Relaxed structures: Ga2O3

In Ga2O3, a fraction x of the Ga atoms was replaced by Al. Every composition used one cell of 20 atoms with 8 of these sites, and the atoms and the lattice relaxed.

Ga2O3 (Pbcn), relaxed in optB88-vdW (VASP):
{"group": "Pbcn", "cell": {"a": 7.426, "b": 5.06, "c": 5.167}, "sites": [["Ga", "8d", 0.114, 0.2475, 0.028], ["O", "4c", 0, 0.0468, 0.75], ["O", "8d", 0.1533, 0.3919, 0.3974]]}

Ga2O3 (Pbcn), relaxed in r2SCAN+D4 (our DFT code):
{"group": "Pbcn", "cell": {"a": 7.33, "b": 4.983, "c": 5.095}, "sites": [["Ga", "8d", 0.114, 0.2473, 0.0288], ["O", "4c", 0, 0.0477, 0.75], ["O", "8d", 0.1538, 0.3924, 0.397]]}

Ga2O3 (Pbcn), relaxed in SCAN+rVV10 (VASP):
{"group": "Pbcn", "cell": {"a": 7.313, "b": 5.007, "c": 5.114}, "sites": [["Ga", "8d", 0.1123, 0.248, 0.0285], ["O", "4c", 0, 0.0469, 0.75], ["O", "8d", 0.1535, 0.3918, 0.3973]]}

AlGa3O6 (Pc), relaxed in r2SCAN (our DFT code):
{"group": "Pc", "cell": {"a": 4.944, "b": 5.063, "c": 8.783, "beta": 124.11}, "sites": [["Al", "2a", 0.6447, 0.2212, 0.3931], ["Ga", "2a", 0.1359, 0.2754, 0.8872], ["Ga", "2a", 0.3613, 0.2829, 0.6157], ["Ga", "2a", 0.8704, 0.2208, 0.1173], ["O", "2a", 0.0357, 0.0097, 0.4918], ["O", "2a", 0.252, 0.3598, 0.3472], ["O", "2a", 0.4517, 0.132, 0.8446], ["O", "2a", 0.5463, 0.3411, 0.1604], ["O", "2a", 0.7599, 0.1556, 0.6473], ["O", "2a", 0.942, 0.4983, 0.9954]]}

AlGa3O6 (Pc), relaxed in PBEsol (our DFT code):
{"group": "Pc", "cell": {"a": 4.96, "b": 5.073, "c": 8.797, "beta": 124.16}, "sites": [["Al", "2a", 0.6443, 0.2209, 0.3928], ["Ga", "2a", 0.136, 0.2752, 0.8871], ["Ga", "2a", 0.3617, 0.283, 0.616], ["Ga", "2a", 0.8706, 0.2212, 0.1176], ["O", "2a", 0.0352, 0.0098, 0.4919], ["O", "2a", 0.252, 0.3597, 0.3475], ["O", "2a", 0.4527, 0.132, 0.8451], ["O", "2a", 0.5452, 0.3409, 0.16], ["O", "2a", 0.76, 0.1557, 0.647], ["O", "2a", 0.9423, 0.4984, 0.9952]]}

AlGa3O6 (Pc), relaxed in HSE06 (our DFT code):
{"group": "Pc", "cell": {"a": 4.939, "b": 5.057, "c": 8.776, "beta": 124.1}, "sites": [["Al", "2a", 0.6448, 0.2211, 0.3932], ["Ga", "2a", 0.1358, 0.2755, 0.8871], ["Ga", "2a", 0.3612, 0.2827, 0.6156], ["Ga", "2a", 0.8704, 0.2207, 0.1172], ["O", "2a", 0.0354, 0.0094, 0.4919], ["O", "2a", 0.2519, 0.3595, 0.3471], ["O", "2a", 0.4515, 0.1324, 0.8445], ["O", "2a", 0.5466, 0.3413, 0.1605], ["O", "2a", 0.7599, 0.1555, 0.6474], ["O", "2a", 0.9425, 0.4985, 0.9955]]}

Al5Ga3O12 (P1), relaxed in r2SCAN (our DFT code):
20
Lattice="7.1441 0.0069 0.0217 0.0047 4.8661 -0.0067 0.0151 -0.0068 4.9966" pbc="T T T"
Al 2.793 3.652 0.134
Al 0.791 1.199 0.172
O 4.687 4.291 0.418
O 6.087 1.961 0.621
O 3.505 2.198 1.215
O 7.1 4.65 1.292
O 2.492 4.398 1.902
O 1.111 1.85 2.023
Ga 4.428 3.627 2.338
Al 6.403 1.214 2.396
Al 2.803 1.222 2.647
Ga 0.861 3.664 2.659
O 4.684 0.582 2.934
O 6.067 2.907 3.124
O 3.493 2.672 3.709
O 7.089 0.265 3.833
O 2.424 0.476 4.425
O 1.109 2.948 4.569
Ga 4.438 1.238 4.846
Al 6.418 3.655 4.88

Al5Ga3O12 (P1), relaxed in PBEsol (VASP):
20
Lattice="7.1582 0.0085 0.0195 0.0058 4.8829 -0.0057 0.0135 -0.0058 5.0079" pbc="T T T"
Al 2.797 3.667 0.133
Al 0.8 1.202 0.177
O 4.692 4.303 0.417
O 6.105 1.967 0.621
O 3.507 2.208 1.214
O 7.112 4.669 1.294
O 2.498 4.417 1.899
O 1.109 1.852 2.031
Ga 4.442 3.64 2.344
Al 6.413 1.22 2.399
Al 2.807 1.226 2.655
Ga 0.869 3.677 2.665
O 4.691 0.589 2.937
O 6.08 2.918 3.132
O 3.497 2.682 3.714
O 7.099 0.269 3.843
O 2.428 0.482 4.431
O 1.107 2.962 4.582
Ga 4.452 1.244 4.859
Al 6.428 3.669 4.888

Al5Ga3O12 (P1), relaxed in optB88-vdW (VASP):
20
Lattice="7.207 0.0084 0.0224 0.0057 4.9116 -0.006 0.0155 -0.0061 5.0383" pbc="T T T"
Al 2.815 3.688 0.133
Al 0.805 1.21 0.175
O 4.727 4.324 0.413
O 6.15 1.985 0.634
O 3.528 2.221 1.223
O 7.158 4.698 1.304
O 2.518 4.446 1.907
O 1.12 1.857 2.043
Al 6.46 1.227 2.42
Ga 4.473 3.661 2.359
Al 2.826 1.233 2.669
Ga 0.876 3.697 2.681
O 4.727 0.595 2.951
O 6.124 2.932 3.159
O 3.515 2.698 3.737
O 7.147 0.274 3.872
O 2.442 0.48 4.457
O 1.118 2.978 4.62
Ga 4.487 1.253 4.89
Al 6.475 3.692 4.923

Al5Ga3O12 (P1), relaxed in r2SCAN+D4 (our DFT code):
20
Lattice="7.1286 0.0074 0.0228 0.005 4.8551 -0.005 0.0158 -0.0051 4.9852" pbc="T T T"
Al 2.786 3.642 0.136
Al 0.792 1.196 0.176
O 4.675 4.282 0.418
O 6.076 1.957 0.621
O 3.498 2.192 1.213
O 7.083 4.639 1.293
O 2.486 4.391 1.895
O 1.109 1.844 2.021
Ga 4.42 3.619 2.332
Al 6.39 1.213 2.391
Al 2.798 1.219 2.642
Ga 0.862 3.656 2.656
O 4.676 0.582 2.929
O 6.053 2.903 3.12
O 3.484 2.668 3.7
O 7.075 0.269 3.828
O 2.42 0.477 4.415
O 1.106 2.944 4.561
Ga 4.432 1.239 4.835
Al 6.404 3.65 4.87

Al5Ga3O12 (P1), relaxed in SCAN+rVV10 (VASP):
20
Lattice="7.1251 0.0071 0.022 0.0049 4.8552 -0.007 0.0153 -0.0072 4.9865" pbc="T T T"
Al 2.785 3.644 0.132
Al 0.793 1.195 0.18
O 4.675 4.278 0.412
O 6.077 1.959 0.628
O 3.488 2.191 1.206
O 7.077 4.638 1.292
O 2.488 4.391 1.889
O 1.107 1.838 2.025
Ga 4.417 3.618 2.321
Al 6.387 1.212 2.391
Al 2.797 1.218 2.643
Ga 0.863 3.659 2.666
O 4.674 0.585 2.924
O 6.05 2.897 3.123
O 3.479 2.667 3.697
O 7.064 0.269 3.832
O 2.415 0.472 4.41
O 1.105 2.943 4.567
Ga 4.438 1.24 4.828
Al 6.4 3.646 4.87

Al3GaO6 (Pc), relaxed in r2SCAN (our DFT code):
{"group": "Pc", "cell": {"a": 4.845, "b": 4.978, "c": 8.585, "beta": 124.16}, "sites": [["Al", "2a", 0.3551, 0.2799, 0.6069], ["Al", "2a", 0.6435, 0.2156, 0.39], ["Al", "2a", 0.859, 0.2241, 0.1084], ["Ga", "2a", 0.1285, 0.2813, 0.8817], ["O", "2a", 0.0497, 0.0021, 0.0046], ["O", "2a", 0.2397, 0.3377, 0.3469], ["O", "2a", 0.4641, 0.1545, 0.8446], ["O", "2a", 0.5591, 0.3621, 0.1608], ["O", "2a", 0.747, 0.1345, 0.6472], ["O", "2a", 0.9543, 0.4898, 0.5088]]}

Al3GaO6 (Pc), relaxed in PBEsol (our DFT code):
{"group": "Pc", "cell": {"a": 4.86, "b": 4.988, "c": 8.6, "beta": 124.18}, "sites": [["Al", "2a", 0.3554, 0.2803, 0.6072], ["Al", "2a", 0.643, 0.2153, 0.3894], ["Al", "2a", 0.8592, 0.2244, 0.1086], ["Ga", "2a", 0.1281, 0.2811, 0.8813], ["O", "2a", 0.0497, 0.0023, 0.005], ["O", "2a", 0.2395, 0.3377, 0.3471], ["O", "2a", 0.4651, 0.1544, 0.845], ["O", "2a", 0.5586, 0.3626, 0.1605], ["O", "2a", 0.7468, 0.134, 0.647], ["O", "2a", 0.9545, 0.4894, 0.5089]]}

Al3GaO6 (Pc), relaxed in HSE06 (our DFT code):
{"group": "Pc", "cell": {"a": 4.838, "b": 4.97, "c": 8.572, "beta": 124.15}, "sites": [["Al", "2a", 0.3551, 0.2799, 0.6069], ["Al", "2a", 0.6436, 0.2156, 0.3901], ["Al", "2a", 0.8589, 0.2238, 0.1083], ["Ga", "2a", 0.1285, 0.2814, 0.8817], ["O", "2a", 0.0494, 0.002, 0.0046], ["O", "2a", 0.2396, 0.338, 0.3469], ["O", "2a", 0.4641, 0.1544, 0.8447], ["O", "2a", 0.5591, 0.362, 0.1607], ["O", "2a", 0.7471, 0.1348, 0.6473], ["O", "2a", 0.9545, 0.49, 0.5088]]}

Al2O3 (Pbcn), relaxed in r2SCAN+D4 (our DFT code):
{"group": "Pbcn", "cell": {"a": 7.001, "b": 4.787, "c": 4.927}, "sites": [["Al", "8d", 0.1094, 0.2478, 0.0312], ["O", "4c", 0, 0.05, 0.75], ["O", "8d", 0.1541, 0.3929, 0.398]]}

Al2O3 (Pbcn), relaxed in SCAN+rVV10 (VASP):
{"group": "Pbcn", "cell": {"a": 6.994, "b": 4.785, "c": 4.923}, "sites": [["Al", "8d", 0.1094, 0.2478, 0.0314], ["O", "4c", 0, 0.0499, 0.75], ["O", "8d", 0.1541, 0.3928, 0.398]]}
